Relaxed point defects in Tl2GeTeO6 (R3)

Each is one defect in a periodic cell, named by the atoms that it adds and removes. Nearby atoms may have rearranged, and its site needn't be the most stable one. Unless it was free, the lattice is the bulk crystal's, which may come from another functional.

One interstitial Fe atom (FeGe6O36Te6Tl12, charge -1, atomic moments summing to 3.2 μB), loosely relaxed in r2SCAN+rVV10:
61
Lattice="5.097 -8.8282 0 -2.5485 -7.3569 7.2723 -7.6455 -1.4714 -7.2723" pbc="T T T"
O -3.562 -8.684 -5.715
O -6.076 -4.332 -5.613
O -5.644 -1.668 -5.452
Te -5.157 -8.831 -4.661
Ge -2.546 -7.5 -4.62
Te -7.724 -4.479 -4.628
Ge -5.129 -3.108 -4.437
O -1.851 -5.989 -3.697
O -4.242 -13.06 -3.607
O -4.514 -10.301 -3.583
O -6.751 -8.646 -3.58
O -4.204 -7.523 -3.626
O -7.161 -5.993 -3.568
O -4.061 -4.515 -3.602
O -1.66 -12.175 -3.444
O -1.693 -8.596 -3.403
O -4.592 -2.116 -2.949
Fe -3.052 -2.839 -2.286
Tl 0.015 -5.801 -2.053
Tl -5.195 -5.975 -1.963
Tl -2.56 -10.358 -1.941
Tl 2.762 -9.128 -1.402
Tl -0.13 -8.756 -0.124
Tl -2.607 -13.54 -0.026
Tl -5.303 -8.817 0.014
Tl 2.499 -4.445 -0.018
Tl -2.553 -4.29 -0.022
Tl -9.788 -8.747 0.152
O -0.533 -13.06 1.299
O -5.631 -13.406 1.422
O 1.585 -11.418 1.444
O -6.084 -6.938 1.363
O -3.496 -6.007 1.396
O -3.49 -11.557 1.464
O -1.026 -10.348 1.499
O -3.279 -8.829 1.497
O 1.876 -8.826 1.54
O -1.026 -7.186 1.529
O 1.476 -6.117 1.526
O -0.709 -4.463 1.532
O -3.579 -15.212 1.59
O -6.126 -10.601 1.617
O 4.136 -10.499 1.56
Ge -0.045 -14.551 2.4
Te -5.072 -11.927 2.489
Te -0.012 -11.649 2.497
Te -2.667 -7.328 2.547
Ge -2.609 -10.269 2.569
Ge 2.551 -10.265 2.599
Ge -0.081 -5.941 2.615
Te -2.431 -16.182 2.86
O -1.573 -14.41 3.468
O 0.695 -13.14 3.465
O -4.276 -7.028 3.522
O -1.583 -11.476 3.612
O 0.949 -10.434 3.634
O -4.164 -10.628 3.666
O -2.095 -8.806 3.659
O -1.663 -6.121 3.663
Tl -0.101 -8.888 5.224
Tl 2.37 -13.292 5.253

One interstitial Fe atom (FeGe6O36Te6Tl12, charge +1, atomic moments summing to 4.8 μB), loosely relaxed in r2SCAN+rVV10:
61
Lattice="5.097 -8.8282 0 -2.5485 -7.3569 7.2723 -7.6455 -1.4714 -7.2723" pbc="T T T"
O -6.052 -4.136 -5.844
O -3.496 -8.639 -5.75
Te -5.079 -8.85 -4.667
Ge -2.579 -7.367 -4.685
Te -7.636 -4.383 -4.747
Ge -5.133 -2.941 -4.724
O -1.577 -11.918 -3.663
O -6.889 -5.794 -3.677
O -4.19 -4.215 -3.664
O -4.422 -1.473 -3.667
O -4.105 -13.023 -3.644
O -4.477 -10.345 -3.604
O -6.614 -8.578 -3.554
O -1.598 -8.614 -3.605
O -4.092 -7.584 -3.58
O -1.973 -5.916 -3.578
Tl -2.512 -10.341 -2.052
Tl -0.011 -5.918 -1.985
Tl -5.104 -5.837 -2.021
Tl -2.633 -1.419 -1.501
Tl -4.968 -8.843 -0.479
Tl -2.544 -13.193 -0.076
Tl -0.08 -8.764 0.028
Tl -2.559 -4.531 -0.01
O -3.582 -14.924 1.459
O -5.736 -13.255 1.51
O -0.629 -13.258 1.494
O 1.574 -11.564 1.498
O -1.003 -10.527 1.521
O 4.091 -10.493 1.46
O -8.289 -8.824 1.507
O 1.922 -8.848 1.53
O -6.034 -7.283 1.525
O 1.628 -6.09 1.53
O -0.554 -4.418 1.492
O -3.498 -11.61 1.611
O -6.008 -10.395 1.563
O -0.874 -7.083 1.586
O -3.581 -6.051 1.554
O -3.309 -8.9 1.652
Te -2.612 -16.152 2.555
Ge -0.013 -14.691 2.584
Te -5.116 -11.821 2.608
Te -0.006 -11.796 2.59
Ge 2.542 -10.318 2.58
Fe -5.063 -8.804 2.63
Ge 0.107 -5.821 2.634
Ge -2.509 -10.324 2.654
Te -2.425 -7.265 2.771
O -1.666 -14.827 3.544
O 0.603 -13.278 3.673
O -1.598 -11.639 3.673
O 0.993 -10.545 3.673
O -4.235 -10.422 3.677
O -4.463 -7.284 3.708
O -1.838 -9.002 3.765
O -1.35 -5.919 3.817
Tl 2.565 -13.123 5.281
Tl 0.026 -8.876 5.26
Tl -0.04 -11.823 7.152
Tl -2.495 -7.318 7.167

One interstitial Fe atom (FeGe6O36Te6Tl12, charge +3, atomic moments summing to 1 μB), loosely relaxed in r2SCAN+rVV10:
61
Lattice="5.097 -8.8282 0 -2.5485 -7.3569 7.2723 -7.6455 -1.4714 -7.2723" pbc="T T T"
O -6.045 -4.189 -5.765
O -3.49 -8.62 -5.724
O -5.745 -1.482 -5.638
Te -5.104 -8.844 -4.675
Te -7.659 -4.423 -4.691
Ge -5.141 -2.978 -4.661
Ge -2.574 -7.377 -4.636
O -4.16 -4.236 -3.655
O -4.244 -1.493 -3.66
O -4.131 -13.018 -3.604
O -1.554 -11.985 -3.572
O -4.51 -10.328 -3.596
O -6.697 -8.623 -3.595
O -4.127 -7.569 -3.575
O -7.04 -5.898 -3.604
O -1.942 -5.899 -3.557
O -1.569 -8.608 -3.511
Tl -2.589 -10.379 -2.011
Tl -5.144 -5.818 -2.023
Tl 0.027 -5.901 -1.941
Tl -2.506 -1.478 -1.389
Tl -5.129 -8.839 -0.614
Tl -2.549 -13.238 -0.098
Tl -0.007 -8.829 -0.059
Tl -10.105 -8.773 -0.032
Tl -2.527 -4.527 -0.041
O -3.528 -14.931 1.543
O -5.71 -13.261 1.512
O -0.623 -13.296 1.518
O 1.577 -11.578 1.495
O -1.023 -10.545 1.474
O 4.11 -10.519 1.499
O 1.948 -8.858 1.511
O -0.991 -7.16 1.486
O 1.55 -6.122 1.514
O -0.607 -4.453 1.525
O -3.505 -11.598 1.582
O -5.96 -10.297 1.634
O -3.416 -8.847 1.626
O -5.95 -7.368 1.645
O -3.532 -6.08 1.602
Te -2.594 -16.157 2.649
Ge -0.003 -14.681 2.621
Te -5.101 -11.841 2.606
Te 0.001 -11.789 2.579
Ge -2.517 -10.349 2.587
Ge 2.542 -10.316 2.59
Fe -5.102 -8.843 2.622
Te -2.506 -7.343 2.611
Ge 0.016 -5.889 2.609
O -4.243 -10.314 3.592
O -1.901 -8.876 3.592
O -4.252 -7.376 3.6
O -1.568 -14.895 3.651
O 0.602 -13.274 3.69
O -1.598 -11.563 3.676
O 0.964 -10.522 3.654
O -1.58 -6.111 3.71
Tl -0.058 -8.902 5.234
Tl 2.554 -13.153 5.307
Tl -0.031 -11.844 7.176

One interstitial Fe atom (FeGe6O36Te6Tl12, charge -4), loosely relaxed in r2SCAN+rVV10:
61
Lattice="5.097 -8.8282 0 -2.5485 -7.3569 7.2723 -7.6455 -1.4714 -7.2723" pbc="T T T"
O -3.913 -6.098 -5.9
O -6.253 -4.373 -5.879
O -3.829 -8.796 -5.846
Ge -5.223 -2.851 -5.278
Ge -2.761 -7.326 -5.139
O -1.554 -8.61 -4.48
Te -5.04 -8.984 -4.355
Te -7.511 -4.468 -4.414
O -4.14 -3.997 -4.228
O -2.131 -5.87 -4.059
O -6.477 -2.994 -3.775
O -3.852 -7.714 -3.584
O -4.24 -10.415 -3.315
O -6.563 -5.74 -3.331
O -3.855 -13.022 -3.126
O -6.276 -8.62 -2.944
Tl -0.242 -6.384 -2.613
Tl -1.772 -9.833 -2.451
O -8.513 -7.384 -2.347
Tl -4.334 -5.61 -2.291
Tl -3.292 -2.003 -2.344
Tl -5.159 -14.736 -1.618
Tl -7.768 -10.242 -1.592
Tl -4.129 -8.841 -0.406
Tl -2.173 -12.759 -0.245
Tl 4.388 -9.266 -0.106
Tl 1.92 -4.927 -0.032
Tl -2.349 -4.493 0.468
Tl -0.1 -8.325 0.604
O -4.076 -14.481 0.766
O -6.153 -10.136 0.906
O -8.762 -9.128 0.892
O -2.949 -10.93 0.976
O -5.446 -7.156 1.084
Te -2.701 -16.007 1.41
O -0.304 -13.043 1.393
Te -5.177 -11.796 1.849
O 4.043 -10.699 1.835
O -3.108 -8.498 1.932
O 1.741 -11.696 2.021
O -0.645 -10.238 1.993
O 1.401 -6.314 2.016
O 1.838 -9.036 2.059
O -3.29 -5.855 2.113
Fe -5.135 -8.728 2.188
O -0.632 -4.606 2.205
Ge -0.034 -14.705 2.398
Ge -2.507 -10.207 2.604
O -0.903 -7.214 2.591
O -1.881 -14.709 2.68
O -7.024 -8.641 2.746
Te 0.007 -11.811 2.865
Ge 2.629 -10.458 3.101
O -4.355 -10.416 3.148
Te -2.65 -7.266 3.49
Ge 0.154 -5.913 3.462
O -1.804 -11.723 3.558
O -4.812 -7.427 3.554
O 0.181 -13.437 3.858
O -2.201 -9.156 4.128
O 1.057 -10.779 4.181
